Relaxed structures: Mg2TiO4

In Mg2TiO4, one Mg atom in 8 (6-fold site) was replaced by Ca, Ga or Bi. All runs used one cell of 28 atoms, in which the atoms and the lattice relaxed.

Ca substituting for Mg (6-fold site) in Mg2TiO4 (P4122), 1 in 8, relaxed in r2SCAN (VASP):
28
Lattice="6.1051 0 -0.0466 0 6.0075 0 -0.0654 0 8.4512" pbc="T T T"
O 4.394 0.076 0.027
Ti 3.053 1.408 -0.023
Ca 0 1.463 0
O 4.421 2.94 0.158
Mg 1.543 4.47 1.059
O 3.097 1.569 1.958
Ti 4.594 3.021 2.119
O 5.905 4.425 2.078
Mg 4.518 6.003 2.116
O 5.842 1.588 2.217
O 3.127 4.447 2.25
Mg 1.5 1.524 3.195
O 4.461 3.146 4.078
Mg -0.033 4.536 4.226
Ti 3.02 4.598 4.202
O 1.58 5.845 4.223
O 4.46 5.845 4.181
O 1.578 3.146 4.327
Mg 4.54 1.524 5.209
O 0.197 1.588 6.188
O 2.913 4.447 6.154
Ti 1.445 3.021 6.286
O 0.135 4.425 6.326
Mg 1.522 6.003 6.288
O 2.943 1.569 6.447
Mg 4.497 4.47 7.346
O 1.618 2.94 8.247
O 1.646 0.076 8.377

Ca substituting for Mg (6-fold site) in Mg2TiO4 (P4122), 1 in 8, relaxed in PBEsol (VASP):
28
Lattice="6.1014 0 -0.0451 0 6.0078 0 -0.0634 0 8.4397" pbc="T T T"
O 4.394 0.09 0.018
Ti 3.051 1.414 -0.023
Ca 0 1.473 0
O 4.418 2.938 0.162
Mg 1.537 4.47 1.058
O 3.095 1.575 1.951
Ti 4.587 3.019 2.116
O 5.894 4.42 2.071
Mg 4.51 6.003 2.111
O 5.834 1.593 2.211
O 3.122 4.44 2.25
Mg 1.5 1.523 3.189
O 4.453 3.143 4.07
Mg -0.032 4.526 4.22
Ti 3.019 4.594 4.197
O 1.583 5.839 4.213
O 4.455 5.839 4.181
O 1.585 3.143 4.325
Mg 4.538 1.523 5.205
O 2.916 4.44 6.145
O 0.204 1.593 6.184
Ti 1.451 3.019 6.279
O 0.144 4.42 6.324
Mg 1.528 6.003 6.284
O 2.944 1.575 6.443
Mg 4.501 4.47 7.337
O 1.62 2.938 8.233
O 1.644 0.09 8.377

Ga substituting for Mg (6-fold site) in Mg2TiO4 (P4122), 1 in 8, spin-polarized, relaxed in r2SCAN (VASP):
28
Lattice="5.9731 0 0.0069 0 5.973 0 0.0097 0 8.403" pbc="T T T"
O 4.469 0.161 0.022
Ga 0 1.47 0
Ti 2.987 1.469 0.003
O 4.478 2.858 0.1
Mg 1.471 4.472 1.059
O 5.853 1.548 1.998
O 3.104 1.553 1.964
Mg 4.499 0.007 2.104
Ti 4.52 3.021 2.149
O 5.813 4.41 2.148
O 3.08 4.417 2.206
Mg 1.505 1.485 3.127
O 4.435 3.065 4.098
Mg 0.005 4.501 4.202
Ti 2.991 4.556 4.205
O 1.566 5.83 4.239
O 4.416 5.83 4.171
O 1.548 3.065 4.312
Mg 4.478 1.485 5.283
O 2.903 4.417 6.204
Mg 1.484 0.007 6.306
Ti 1.463 3.021 6.261
O 0.17 4.41 6.261
O 0.13 1.548 6.412
O 2.879 1.553 6.446
Mg 4.512 4.472 7.351
O 1.505 2.858 8.31
O 1.514 0.161 8.388

Ga substituting for Mg (6-fold site) in Mg2TiO4 (P4122), 1 in 8, spin-polarized, relaxed in PBEsol (VASP):
28
Lattice="5.9768 0 0.0048 0 5.9746 0 0.0068 0 8.3949" pbc="T T T"
O 4.461 0.171 0.014
Ga 0 1.479 0
Ti 2.988 1.477 0.002
O 4.472 2.86 0.1
Mg 1.468 4.475 1.058
O 3.101 1.56 1.958
O 5.846 1.555 1.996
Mg 4.492 0.008 2.1
Ti 4.51 3.022 2.146
O 5.805 4.406 2.138
O 3.077 4.415 2.208
Mg 1.501 1.483 3.12
O 4.429 3.061 4.089
Mg 0.003 4.491 4.197
Ti 2.992 4.55 4.2
O 1.57 5.821 4.229
O 4.413 5.821 4.171
O 1.555 3.061 4.311
Mg 4.482 1.483 5.28
O 2.907 4.415 6.191
Mg 1.491 0.008 6.3
Ti 1.474 3.022 6.254
O 0.179 4.406 6.262
O 0.138 1.555 6.404
O 2.882 1.56 6.442
Mg 4.515 4.475 7.342
O 1.511 2.86 8.3
O 1.523 0.171 8.386

Bi substituting for Mg (6-fold site) in Mg2TiO4 (P4122), 1 in 8, spin-polarized, relaxed in r2SCAN (VASP):
28
Lattice="6.1049 0 -0.058 0 6.0722 0 -0.0801 0 8.5633" pbc="T T T"
Bi 0 1.402 0
Ti 3.052 1.522 -0.029
O 4.412 6.054 0.078
O 4.411 3.059 0.217
Mg 1.534 4.514 1.084
O 3.104 1.596 1.993
O 5.906 4.458 2.136
Ti 4.558 3.079 2.17
Mg 4.481 6.057 2.158
O 5.846 1.585 2.261
O 3.102 4.494 2.302
Mg 1.516 1.542 3.26
O 4.449 3.186 4.13
O 4.444 5.909 4.223
Mg -0.04 4.588 4.282
Ti 3.012 4.648 4.253
O 1.581 5.909 4.283
O 1.576 3.186 4.375
Mg 4.508 1.542 5.246
O 0.179 1.585 6.244
O 2.923 4.494 6.203
Ti 1.467 3.079 6.335
Mg 1.544 6.057 6.347
O 0.119 4.458 6.369
O 2.921 1.596 6.512
Mg 4.491 4.514 7.421
O 1.614 3.059 8.288
O 1.613 6.054 8.427

Bi substituting for Mg (6-fold site) in Mg2TiO4 (P4122), 1 in 8, spin-polarized, relaxed in PBEsol (VASP):
28
Lattice="6.1674 0 -0.061 0 6.0335 0 -0.0857 0 8.5067" pbc="T T T"
O 4.425 0.052 0.027
Bi 0 1.457 0
Ti 3.084 1.519 -0.031
O 4.432 2.997 0.145
Mg 1.526 4.502 1.104
O 3.125 1.588 1.979
O 5.938 4.421 2.09
Mg 4.525 6.016 2.136
O 5.89 1.57 2.243
Ti 4.561 3.048 2.174
O 3.132 4.46 2.262
Mg 1.513 1.516 3.225
O 4.484 3.155 4.115
Ti 3.041 4.609 4.223
O 1.596 5.858 4.247
O 4.485 5.858 4.199
O 1.598 3.155 4.331
Mg -0.043 4.549 4.253
Mg 4.569 1.516 5.221
O 0.192 1.57 6.203
O 2.95 4.46 6.184
Ti 1.52 3.048 6.272
Mg 1.556 6.016 6.31
O 0.144 4.421 6.355
O 2.956 1.588 6.466
Mg 4.556 4.502 7.341
O 1.649 2.997 8.301
O 1.657 0.052 8.419
